Relaxed surfaces of KAsO2 (Pbcm)

Miller indices refer to the conventional cell with roughly a = 7.1 Å, b = 7.4 Å, c = 5.4 Å. A slab's termination, or an adsorbate's site, needn't be the most stable one. Unless it was free, the lattice is the bulk crystal's, which may come from another functional.

A (010) slab (8 As, 8 K and 16 O atoms), relaxed in r2SCAN+rVV10 with the first 16 atoms held:
32
Lattice="5.362 0 0 0 7.0217 0 0 0 31.1915" pbc="T T F"
O 1.341 1.532 12.36
K 4.022 0.94 12.604
As 4.022 4.487 12.822
O 0 5.348 13.754
O 2.681 5.348 13.754
As 1.341 4.487 14.686
K 1.341 0.94 14.904
O 4.022 1.532 15.148
O 1.341 5.489 16.044
K 4.022 6.082 16.287
As 4.022 2.535 16.506
O 0 1.674 17.438
O 2.681 1.674 17.438
As 1.341 2.535 18.369
K 1.341 6.082 18.588
O 4.022 5.489 18.832
O 4.022 0.927 7.805
K 4.022 5.686 8.816
As 4.022 2.055 9.01
O 2.693 1.342 10.118
O 5.35 1.342 10.118
As 1.341 2.314 10.849
K 1.341 6.098 11.334
O 4.022 5.458 11.436
O 1.341 1.563 19.755
K 4.022 0.924 19.857
As 4.022 4.707 20.342
O 0.012 5.679 21.074
O 2.669 5.679 21.074
As 1.341 4.967 22.182
K 1.341 1.336 22.375
O 1.341 6.095 23.387

A (010) slab (8 As, 8 K and 16 O atoms), relaxed in r2SCAN+rVV10:
32
Lattice="5.362 0 0 0 7.0217 0 0 0 30.2956" pbc="T T F"
O 2.721 5.492 7.939
K 1.45 0.905 8.667
As 1.651 4.496 8.714
O 4.122 1.56 9.137
O 1.105 5.404 10.027
K 3.974 6.174 10.347
As 4.006 2.528 10.504
O 2.594 1.632 11.322
O 5.277 1.667 11.544
As 1.333 2.502 12.358
K 1.293 6.064 12.607
O 3.967 5.492 12.862
O 1.394 1.508 13.725
K 4.038 0.939 14.017
As 3.98 4.485 14.217
O 5.333 5.346 15.13
O 2.652 5.346 15.165
As 1.299 4.485 16.079
K 1.357 0.939 16.278
O 4.075 1.508 16.571
O 1.286 5.492 17.434
K 3.974 6.064 17.689
As 4.014 2.502 17.938
O 2.596 1.667 18.751
O 5.275 1.632 18.973
As 1.325 2.528 19.791
K 1.293 6.174 19.948
O 3.786 5.404 20.268
O 1.441 1.56 21.159
K 4.131 0.905 21.629
As 4.332 4.496 21.581
O 0.04 5.492 22.357

A (010) slab (12 As, 12 K and 24 O atoms), relaxed in r2SCAN+rVV10 with the first 22 atoms held:
48
Lattice="5.362 0 0 0 7.0217 0 0 0 38.5593" pbc="T T F"
As 1.341 4.487 14.686
K 1.341 0.94 14.904
O 4.022 1.532 15.148
O 1.341 5.489 16.044
K 4.022 6.082 16.287
As 4.022 2.535 16.506
O 0 1.674 17.438
O 2.681 1.674 17.438
As 1.341 2.535 18.369
K 1.341 6.082 18.588
O 4.022 5.489 18.832
O 1.341 1.532 19.728
K 4.022 0.94 19.971
As 4.022 4.487 20.19
O 0 5.348 21.122
O 2.681 5.348 21.122
As 1.341 4.487 22.053
K 1.341 0.94 22.272
O 4.022 1.532 22.516
O 1.341 5.489 23.411
K 4.022 6.082 23.655
As 4.022 2.535 23.874
O 4.022 0.458 7.978
K 4.022 5.184 8.828
As 4.022 1.758 8.997
O 2.687 1.251 10.19
O 5.356 1.251 10.19
As 1.341 2.305 10.817
K 1.341 6.093 11.344
O 4.022 5.286 11.423
O 1.341 1.691 12.4
K 4.022 0.884 12.615
As 4.022 4.395 12.864
O 0 5.337 13.733
O 2.681 5.337 13.733
O 0 1.685 24.826
O 2.681 1.685 24.826
As 1.341 2.627 25.695
K 1.341 6.137 25.945
O 4.022 5.331 26.159
O 1.341 1.736 27.136
K 4.022 0.929 27.215
As 4.022 4.717 27.743
O 0.006 5.77 28.369
O 2.675 5.77 28.369
As 1.341 5.264 29.562
K 1.341 1.838 29.732
O 1.341 6.564 30.581
